Relaxed structures: Al0.6875Ga0.3125As/GaAs on In0.625Ga0.375P(001)

Each layer is strained to the substrate's lattice, and an alloy is one quasirandom cell.

Bulk Al0.6875Ga0.3125As, strained in its (001) plane (11 Al, 16 As and 5 Ga atoms), relaxed in r2SCAN+rVV10:
32
Lattice="8.0836 0 0 0 8.0836 0 0 0 11.2176" pbc="T T T"
Ga 4.043 0 0.698
Al 8.082 0.001 0.697
Al 4.044 4.04 0.703
Al 8.082 4.041 0.699
As 2.02 0 2.104
As 6.064 -0.001 2.106
As 2.021 4.042 2.101
As 6.064 4.043 2.103
Al 2.022 2.023 3.505
Al 6.062 2.023 3.505
Al 2.022 6.061 3.506
Al 6.062 6.061 3.505
As 0 2.02 4.908
As 4.042 2.019 4.908
As 4.043 6.065 4.907
As 8.083 6.065 4.907
Al 0.002 4.044 6.308
Ga 4.042 4.043 6.312
Al 0.001 8.082 6.312
Al 4.04 8.082 6.314
As 2.021 0.002 7.71
As 6.063 0 7.708
As 2.02 4.04 7.714
As 6.064 4.042 7.712
Al 2.022 2.018 9.114
Ga 6.061 2.019 9.115
Ga 2.022 6.064 9.113
Ga 6.061 6.065 9.114
As 0.002 2.022 10.517
As 4.04 2.023 10.517
As 0 6.062 10.519
As 4.042 6.06 10.519

A superlattice of the two layers (18 Al, 48 As and 30 Ga atoms), relaxed in r2SCAN:
96
Lattice="8.0836 0 0 0 8.0836 0 0 0 33.5981" pbc="T T T"
Al 0 0 0.706
Ga 4.042 0 0.707
Al 0 4.042 0.708
Al 4.042 4.041 0.713
As 2.019 0 2.113
As 6.064 0 2.113
As 2.02 4.042 2.11
As 6.064 4.042 2.11
Al 2.022 2.023 3.512
Al 6.062 2.023 3.512
Al 2.022 6.061 3.511
Al 6.062 6.061 3.511
As 0 2.019 4.913
As 4.042 2.017 4.912
As 4.043 6.066 4.91
As 8.083 6.065 4.911
Al 0.002 4.044 6.31
Ga 4.042 4.043 6.314
Al 0.001 8.082 6.315
Al 4.041 8.082 6.317
As 2.021 0.002 7.712
As 6.063 0 7.709
As 2.02 4.039 7.715
As 6.065 4.042 7.712
Al 2.022 2.018 9.117
Ga 6.061 2.02 9.116
Ga 2.022 6.063 9.114
Ga 6.062 6.064 9.115
As 0.002 2.022 10.519
As 4.04 2.024 10.518
As 0 6.062 10.521
As 4.042 6.059 10.519
Ga 4.043 0 11.915
Al 8.082 0.001 11.914
Al 4.044 4.04 11.923
Al 8.082 4.041 11.918
As 2.018 0 13.32
As 2.02 4.042 13.319
As 6.064 4.043 13.321
As 6.065 8.083 13.322
Al 2.022 2.021 14.719
Al 6.061 2.021 14.72
Al 2.022 6.062 14.719
Al 6.061 6.063 14.721
As 0 2.02 16.114
As 4.042 2.021 16.115
As 0 6.064 16.114
As 4.042 6.063 16.116
Ga 0 0 17.52
Ga 4.042 0 17.519
Ga 0 4.042 17.518
Ga 4.042 4.042 17.52
As 2.021 0 18.918
As 6.063 0 18.918
As 2.021 4.042 18.918
As 6.063 4.042 18.918
Ga 2.021 2.021 20.315
Ga 6.063 2.021 20.315
Ga 2.021 6.063 20.315
Ga 6.063 6.063 20.315
As 0 2.021 21.713
As 4.042 2.021 21.713
As 0 6.063 21.713
As 4.042 6.063 21.713
Ga 0 0 23.111
Ga 4.042 0 23.111
Ga 0 4.042 23.111
Ga 4.042 4.042 23.111
As 2.021 0 24.51
As 6.063 0 24.51
As 2.021 4.042 24.51
As 6.063 4.042 24.51
Ga 2.021 2.021 25.908
Ga 6.063 2.021 25.908
Ga 2.021 6.063 25.908
Ga 6.063 6.063 25.908
As 0 2.021 27.308
As 4.042 2.021 27.307
As 0 6.063 27.308
As 4.042 6.063 27.307
Ga 0 0 28.706
Ga 4.042 0 28.706
Ga 0 4.042 28.707
Ga 4.042 4.042 28.706
As 2.021 0 30.104
As 6.063 0 30.104
As 2.022 4.042 30.106
As 6.061 4.042 30.106
Ga 2.021 2.019 31.504
Ga 6.063 2.019 31.504
Ga 2.021 6.064 31.505
Ga 6.063 6.064 31.505
As 0 2.021 32.91
As 4.042 2.023 32.908
As 0 6.063 32.91
As 4.042 6.06 32.908
